Relaxed surfaces of AgIn7SGe7O28 (P1)

Miller indices refer to the conventional cell with roughly a = 6.9 Å, b = 6.9 Å, c = 13.3 Å, alpha = 109.5°, beta = 109.2°, gamma = 79.5°. A slab's termination, or an adsorbate's site, needn't be the most stable one. Unless it was free, the lattice is the bulk crystal's, which may come from another functional.

A (01-2) slab (2 Ag, 14 Ge, 14 In, 56 O and 2 S atoms), relaxed in r2SCAN with the first 33 atoms held:
88
Lattice="6.9238 0 0 -2.0182 15.5741 0 0 0 24.2782" pbc="T T F"
O 3.656 3.55 10.073
Ge -1.066 8.903 10.617
Ge 2.034 12.824 10.592
Ge 0.122 1.057 10.752
Ge 3.135 5.042 10.779
In 3.571 1.742 11.149
In 2.377 9.441 11.07
In -1.509 13.331 11.061
In -0.474 5.554 11.209
O 4.352 8.938 11.445
O 0.244 9.677 11.51
O 0.519 12.769 11.485
O 5.539 1.101 11.586
O 1.411 1.861 11.554
O 1.544 4.968 11.555
O 3.319 13.462 11.594
O 4.435 5.616 11.79
O -1.521 14.992 12.488
O 3.374 0.059 12.613
O 5.243 11.758 12.588
O 6.321 3.994 12.665
O 1.996 7.817 12.669
O 2.386 10.883 12.732
O 3.415 3.172 12.757
O -0.296 7.154 12.852
In 1.334 3.314 13.108
In 0.307 11.239 13.082
In 3.299 14.997 13.141
Ag 4.163 7.326 13.364
Ge -0.133 15.419 13.5
Ge 4.816 3.815 13.588
S 0.882 7.597 13.61
Ge 3.783 11.554 13.571
O 4.145 11.111 7.187
O 0.234 14.931 7.205
O 1.177 6.955 7.344
O 0.304 11.167 7.331
O 5.739 3.232 7.371
O 4.232 7.114 7.442
O 3.319 15.027 7.372
Ag 3.474 2.734 7.897
In -1.67 14.551 7.876
O 1.17 3.42 7.97
In -0.745 6.908 8.022
In 2.244 10.877 7.977
Ge -1.274 11.136 8.096
Ge 2.662 7.299 8.247
Ge 1.726 15.028 8.163
S -0.201 3.43 8.414
O 2.363 8.933 8.914
O -1.215 9.618 9.016
O -1.485 12.671 9.028
O 1.768 13.447 8.997
O -0.514 4.793 9.085
O 3.548 0.757 9.292
O 6.497 2.385 9.502
O 2.756 6.388 9.721
O -1.521 15.197 9.867
O 2.57 11.26 10.034
O -0.514 7.317 10.075
O 1.439 1.328 14.307
O 3.309 13.089 14.253
O 0.552 8.832 14.382
O 0.213 14.046 14.501
O 5.45 2.476 14.557
O 4.278 5.096 14.584
O 1.351 6.548 14.568
O 4.388 10.57 14.868
O 0.356 11.504 15.187
O 1.301 3.889 15.26
O 3.285 15.48 15.282
O 4.225 7.851 15.614
Ge 5.192 1.548 16.002
Ge 0.106 13.113 15.982
Ge 1.168 5.431 16.107
In 1.612 2.02 16.247
Ge 4.188 9.466 16.232
In 3.477 13.621 16.25
In 4.528 5.978 16.365
In 0.647 9.804 16.393
O 3.609 1.801 16.739
O -1.455 13.317 16.738
O -0.361 5.826 16.797
O 2.601 9.812 16.948
O 6.638 1.707 17.009
O 1.55 13.316 16.955
O 2.57 5.708 17.07
O -1.233 9.671 17.158

A (10-2) slab (2 Ag, 14 Ge, 14 In, 56 O and 2 S atoms), relaxed in r2SCAN with the first 33 atoms held:
88
Lattice="6.8903 0 0 2.021 15.6269 0 0 0 24.3345" pbc="T T F"
Ge 1.016 6.692 10.565
Ge 3.981 2.669 10.651
Ge 5.155 10.531 10.77
Ge 2.128 14.505 10.773
In 4.597 6.02 10.944
Ag 1.841 10.168 10.949
In 5.546 13.911 11.045
In 0.615 2.198 11.066
O 2.421 5.986 11.365
O 5.381 2.114 11.542
O 3.477 13.743 11.515
O 7.464 14.609 11.533
O 6.467 6.905 11.639
O 2.551 2.889 11.657
O 6.526 10.006 11.713
O 3.796 10.6 11.839
O 0.503 0.527 12.496
O 7.243 3.9 12.543
O 4.498 4.726 12.644
O 5.578 12.501 12.621
O 3.301 0.005 12.706
O 1.803 8.444 12.792
O 8.382 12.019 12.812
O 4.173 7.865 12.929
In 2.337 4.544 13.011
In 5.282 0.584 13.073
In 6.417 8.461 13.128
In 3.496 12.241 13.124
Ge 1.801 0.027 13.591
Ge 5.814 3.991 13.555
S 2.876 7.919 13.646
Ge 6.872 11.773 13.55
O 2.496 6.571 14.109
O 2.193 0.619 7.127
O 6.056 4.482 7.152
O 3.287 8.611 7.175
O 7.514 12.845 7.322
O 5.213 0.724 7.413
O 6.271 8.611 7.375
O 2.162 4.708 7.475
O 3.014 12.857 7.579
In 0.31 0.972 7.887
In 4.171 4.861 7.897
In 1.367 8.831 7.858
In 5.303 12.679 7.909
Ge 3.633 0.474 8.131
Ge 0.587 4.408 8.191
Ge 4.718 8.361 8.178
S 1.741 12.444 8.195
O 1.688 10.984 8.451
O 4.495 6.719 8.885
O 0.515 2.797 8.968
O 5.537 14.526 8.96
O 3.347 1.603 9.446
O 7.14 5.505 9.525
O 8.473 13.119 9.538
O 4.596 9.358 9.595
O 0.518 0.277 9.837
O 1.487 8.128 9.752
O 4.419 4.17 9.851
O 5.518 12.021 9.886
O 5.318 2.449 14.197
O 3.408 14.091 14.235
O 6.406 10.238 14.272
O 6.429 5.024 14.776
O 3.066 8.805 14.824
O 1.912 1.005 14.986
O 2.381 3.918 14.999
O 6.422 7.785 15.146
O 6.898 12.622 15.103
O 7.319 15.607 15.159
O 3.451 11.673 15.301
Ge 2.067 2.473 15.973
Ge 6.23 6.21 16.059
Ge 7.066 14.065 16.069
In 5.462 1.907 16.226
In 6.603 9.606 16.245
Ge 3.206 10.156 16.157
In 3.59 13.654 16.271
Ag 2.674 5.791 16.55
O 0.483 2.458 16.758
O 4.696 6.063 16.805
O 3.552 2.246 16.901
O 1.642 9.976 16.873
O 5.494 14.135 16.879
O 4.679 9.785 16.986
O 8.572 13.946 16.985
O 7.609 6.142 17.085

A (012) slab (3 Ag, 21 Ge, 21 In, 84 O and 3 S atoms), relaxed in r2SCAN with the first 52 atoms held:
132
Lattice="6.9238 0 0 -0.236 21.1934 0 0 0 27.0548" pbc="T T F"
O 1.865 3.15 11.635
In 3.879 3.734 11.61
In 5.444 9.171 11.612
In 0.273 14.479 11.608
O 5.101 13.939 11.706
In 2.05 19.684 11.695
O 3.312 8.718 11.82
O -0.11 19.273 11.788
O 1.911 11.179 11.975
O 3.826 16.408 12.083
O 5.63 0.338 12.35
O 0.491 5.386 12.415
O 5.454 7.423 12.946
O 1.893 17.989 13.021
O 4.057 1.994 13.103
In 5.082 12.299 13.141
In -0.188 17.63 13.14
Ag 1.592 1.472 13.243
O 0.261 12.951 13.177
In 3.374 7.051 13.28
O 3.71 4.898 13.414
S 5.235 1.209 13.497
O 5.469 10.224 13.485
Ge 1.649 11.914 13.539
O 0.113 15.59 13.532
Ge 6.85 6.543 13.563
Ge 3.294 17.119 13.611
O 2.135 20.644 13.567
O 6.349 2.135 13.776
O 1.387 7.511 13.829
O 3.138 12.786 13.809
O 4.8 18.03 13.847
O 4.961 0.368 14.689
O 2.859 15.949 14.763
O 3.587 8.548 14.907
O 1.265 10.933 14.926
O 5.303 13.746 14.913
Ge -0.114 14.58 14.922
O 0.023 19.076 14.889
O 1.781 3.286 14.972
Ge 3.287 4.115 14.989
O 6.398 5.686 15.025
Ge 5.102 9.436 15.018
Ge 1.614 19.846 15.011
In 6.73 3.628 15.497
In 1.559 8.936 15.494
O 2.914 18.801 15.521
In 4.928 19.385 15.496
O 6.387 8.396 15.591
In 3.336 14.142 15.58
O 4.597 3.175 15.706
O 1.175 13.73 15.674
O 5.877 14.272 7.014
O 3.584 16.717 7.33
In 3.96 14.74 7.736
O 1.892 13.776 7.791
Ge 0.286 14.499 8.051
O 0.66 16.17 8.397
O 4.493 5.471 8.926
O 0.115 11.328 8.862
O 4.19 12.739 8.873
In 2.085 12.17 9.17
In 3.654 17.614 9.152
O 0.708 2.329 9.301
O 2.918 7.334 9.345
O 5.829 18.262 9.333
O 5.621 20.929 9.495
O 0.879 5.037 9.587
O 2.725 10.283 9.569
Ge 5.699 12.153 9.579
O 6.721 13.745 9.66
O 4.167 15.599 9.664
Ge 0.351 17.296 9.673
S 4.066 6.536 9.781
Ag 0.663 7.073 9.816
O 1.755 18.312 9.812
O 3.769 2.329 9.964
O 5.222 7.497 10.046
In 5.819 1.611 10.07
Ge 2.091 1.828 10.186
Ge 5.583 19.595 10.575
O 1.874 0.281 10.816
O 3.941 19.092 10.882
Ge 0.505 4.263 11.046
Ge 2.075 9.671 11.03
O 0.53 8.854 11.084
O 5.342 11.304 11.129
O 2.257 13.977 11.066
O 5.919 3.358 11.244
O 3.692 5.902 11.152
Ge 3.741 14.911 11.194
O 0.02 16.498 11.193
O 3.075 5.695 15.768
O 4.742 10.81 16.034
O 6.752 1.8 16.43
O 1.562 20.913 16.468
O 6.56 15.549 16.619
In 4.672 1.255 16.858
In 1.053 11.961 16.893
O 5.129 17.509 16.897
In 6.385 6.542 17.018
Ag 2.692 17.145 17.069
O 1.613 7.348 17.25
O 4.895 20.55 17.183
Ge 1.192 1.107 17.271
Ge 3.094 6.285 17.379
S 6.301 16.843 17.436
O 2.748 1.993 17.535
O 6.768 4.472 17.549
O 4.469 7.385 17.462
O 1.336 9.941 17.488
O 3.153 12.391 17.501
O 3.472 15.012 17.484
O 0.537 17.682 17.515
Ge 4.69 11.434 17.646
O 6.079 12.539 17.612
Ge 1.291 8.581 18.65
Ge 2.998 13.871 18.696
O 3.243 5.338 18.767
O 5.993 16.265 18.803
O 0.49 1.482 18.852
Ge 6.717 3.178 18.916
In 6.174 14.201 18.879
O 6.631 7.867 18.952
O 4.818 10.467 19.03
O 1.287 13.621 18.982
O 4.998 2.813 19.08
In 2.938 3.349 19.116
In 4.61 8.465 19.286
O 2.585 8.445 19.763
O 4.35 13.678 19.769
O 1.075 3.782 19.956
